Relaxed structures: P21/c Ba3As14(010) on Cmc21 BaMgF4(010)

1 cell of Ba3As14(010) on 3 of BaMgF4(010), with [100] along [10-1]; the film is strained by +2.9% and −0.3% in the plane and −0.8% along its normal. The learned potential PET-MAD placed the film on the substrate, for up to three pairs of terminations. DFT then relaxed up to 6 Å on each side of the interface, with the rest of the substrate held and the rest of the film rigid, and the same atoms of each slab alone.

The interface (56 As, 30 Ba, 72 F and 18 Mg atoms), relaxed in r2SCAN+rVV10:
176
Lattice="4.1085 5.7646 0 -8.217 5.7646 0 0 0 64" pbc="T T F"
F -2.054 4.315 7.232
F 2.054 4.315 7.232
F -2.054 10.079 7.232
F -6.163 7.196 7.607
F -2.054 7.196 7.607
F 2.054 7.196 7.607
Ba -4.111 2.891 8.096
Ba -0.003 2.891 8.096
Ba -4.111 8.656 8.096
Mg -6.162 5.606 8.673
Mg -2.054 5.606 8.673
Mg 2.055 5.606 8.673
F -4.109 5.572 8.844
F 0 5.572 8.844
F -4.109 11.337 8.844
F -2.055 3.886 9.754
F 2.054 3.886 9.754
F -2.055 9.651 9.754
F -6.163 6.726 10.305
F -2.054 6.726 10.305
F 2.054 6.726 10.305
F 0.001 2.664 11.134
F -4.108 8.429 11.134
F 0.001 8.429 11.134
Mg -2.053 2.69 11.277
Mg -6.161 8.455 11.277
Mg -2.053 8.455 11.277
Ba -4.109 5.752 12.104
Ba 0 5.752 12.104
Ba -4.109 11.516 12.104
F -2.054 4.199 12.463
F 2.054 4.199 12.463
F -2.054 9.963 12.463
F -2.054 1.515 12.831
F -6.163 7.279 12.831
F -2.054 7.279 12.831
F -4.108 4.397 14.353
F 0 4.397 14.353
F -4.109 10.162 14.353
F 0 1.317 14.721
F -4.108 7.081 14.721
F 0 7.081 14.721
Ba -2.054 2.869 15.08
Ba -6.163 8.634 15.08
Ba -2.054 8.634 15.08
Mg -4.109 5.569 15.906
Mg 0 5.569 15.906
Mg -4.109 11.334 15.906
F -6.163 5.54 16.03
F -2.054 5.54 16.03
F 2.054 5.54 16.03
F -4.109 3.819 16.836
F 0 3.819 16.836
F -4.109 9.584 16.836
F 0 0.937 17.471
F -4.108 6.702 17.471
F 0 6.702 17.471
F -2.054 2.657 18.277
F -6.163 8.422 18.277
F -2.054 8.422 18.277
Mg 0 2.687 18.401
Mg -4.108 8.452 18.401
Mg 0 8.452 18.401
Ba -6.163 5.752 19.227
Ba -2.054 5.752 19.227
Ba 2.054 5.752 19.227
F -4.108 4.199 19.585
F 0 4.199 19.585
F -4.108 9.963 19.585
F 0 1.515 19.954
F -4.108 7.279 19.954
F 0 7.279 19.954
F -6.163 4.397 21.476
F -2.054 4.397 21.476
F 2.054 4.397 21.476
F -6.163 7.081 21.844
F -2.054 7.081 21.844
F 2.054 7.081 21.844
Ba 0.003 2.854 22.227
Ba -4.125 8.633 22.206
Ba 0.012 8.628 22.2
Mg -6.208 5.582 23.018
Mg -2.02 5.579 23.027
F 0.005 5.533 23.149
Mg 2.066 5.569 23.05
F -4.115 11.287 23.108
F -4.101 5.592 23.171
F 2.039 3.77 23.915
F -2.109 3.863 24.028
F -1.967 9.698 24.107
F -6.224 6.766 24.543
F -1.998 6.758 24.594
F 2.062 6.8 24.563
F -4.059 8.4 25.327
F 0.013 2.736 25.535
Mg -6.111 8.473 25.575
Mg -2.078 8.468 25.632
F -0.036 8.455 25.56
Mg -2.049 2.726 25.653
Ba -4.141 5.664 25.977
Ba 0.043 5.722 26.323
F 2.128 4.35 26.495
Ba 0.025 0.133 26.564
F -2.106 4.334 26.711
F -5.955 7.196 27.042
F -1.976 9.905 26.985
F -2.077 1.49 27.111
F -2.221 7.232 27.177
Ba -1.93 8.427 29.437
As -4.75 10.066 29.407
As -0.065 5.627 29.706
As 1.211 3.52 29.821
As -0.44 0.383 30.857
As 1.365 7.064 30.968
As 1.449 3.347 32.195
As -5.869 4.153 32.498
Ba -1.691 4.438 32.599
As 2.144 5.538 32.782
As -4.572 5.962 33.356
As -0.933 7.816 33.546
As -3.017 8.945 34.434
Ba 0.621 1.208 34.647
As -3.268 2.664 35.057
As -0.112 4.429 35.531
As -4.026 4.946 35.504
As -6.265 4.435 36.302
As 2.132 4.948 36.321
As -5.32 8.436 36.772
Ba -1.486 6.979 37.183
As -0.943 3.125 37.38
As 1.142 1.973 38.248
As 1.532 5.868 38.502
As -3.694 4.886 39.245
Ba -3.748 10.197 39.314
As 0.28 4.001 39.374
As -0.809 8.761 40.113
As -4.545 6.907 40.384
As -2.452 5.744 41.236
Ba -1.909 1.894 41.438
As -6.296 6.198 41.86
As -5.527 3.918 42.292
As 2.877 4.446 42.32
As 0.64 3.922 43.112
As -3.29 4.446 43.086
As -0.133 6.199 43.549
Ba -3.965 7.656 43.969
As 3.71 5.746 44.171
As 1.618 6.909 45.024
As 1.24 3.004 45.294
As -1.777 9.762 46.036
Ba -1.701 4.431 46.092
As 2.469 4.891 46.164
As -4.634 5.869 46.906
As -0.917 7.733 47.159
As -2.997 8.896 48.034
Ba 0.564 1.215 48.224
As -3.268 2.664 48.635
As -0.112 4.429 49.108
As -4.026 4.946 49.081
As -6.265 4.435 49.88
As 2.132 4.948 49.898
As -5.32 8.436 50.35
Ba -1.486 6.979 50.761
As -0.939 3.127 50.959
As 1.138 1.964 51.811
As 1.534 5.906 52.07
Ba -3.775 10.147 52.795
As 0.337 4.039 52.927
As -3.751 5.149 52.908
As -0.851 8.942 53.54
As -4.756 6.994 54.231
Ba -2.021 2.475 54.566
As -2.733 5.909 55.138
As -6.607 6.054 55.39
As -1.57 9.607 55.801
As -3.497 4.363 56.746

The strained slab of P21/c Ba3As14(010) alone (56 As and 12 Ba atoms), relaxed in r2SCAN+rVV10:
68
Lattice="4.1085 5.7646 0 -8.217 5.7646 0 0 0 43.2" pbc="T T F"
As 2.66 4.412 7.541
As 0.501 3.845 8.471
As -0.415 6.056 8.86
As 3.44 5.925 9.186
Ba -4.082 8.254 9.683
As 1.401 6.972 10.084
As 1.195 3.147 10.738
Ba -1.725 4.392 11.442
As 2.404 5.115 11.416
As -1.731 9.823 11.379
As -4.642 5.924 12.242
As -0.912 7.764 12.458
As -2.995 8.904 13.345
Ba 0.531 1.21 13.511
As -3.277 2.672 13.944
As -0.121 4.436 14.418
As -4.035 4.954 14.391
As -6.275 4.443 15.189
As 2.123 4.956 15.207
As -5.33 8.444 15.659
Ba -1.496 6.987 16.07
As -0.953 3.133 16.267
As 1.133 1.98 17.135
As 1.523 5.876 17.389
As -3.703 4.894 18.132
Ba -3.758 10.205 18.201
As 0.27 4.008 18.261
As -0.819 8.769 19
As -4.554 6.915 19.271
As -2.462 5.752 20.123
Ba -1.918 1.902 20.325
As -6.306 6.206 20.747
As -5.537 3.926 21.178
As 2.868 4.454 21.207
As 0.631 3.93 21.999
As -3.3 4.454 21.973
As -0.143 6.207 22.436
Ba -3.974 7.664 22.856
As 3.7 5.753 23.058
As 1.608 6.917 23.911
As 1.23 3.012 24.181
As -1.786 9.77 24.924
Ba -1.711 4.439 24.978
As 2.46 4.899 25.051
As -4.643 5.877 25.793
As -0.926 7.741 26.046
As -3.007 8.904 26.921
Ba 0.554 1.223 27.11
As -3.277 2.672 27.521
As -0.121 4.436 27.995
As -4.035 4.954 27.968
As -6.275 4.443 28.767
As 2.123 4.956 28.785
As -5.33 8.444 29.237
Ba -1.496 6.987 29.648
As -0.949 3.135 29.846
As 1.128 1.972 30.697
As 1.525 5.914 30.957
Ba -3.785 10.155 31.681
As 0.328 4.047 31.814
As -3.76 5.157 31.795
As -0.861 8.95 32.427
As -4.765 7.002 33.118
Ba -2.031 2.483 33.453
As -2.743 5.917 34.025
As -6.616 6.062 34.277
As -1.58 9.615 34.688
As -3.506 4.371 35.633
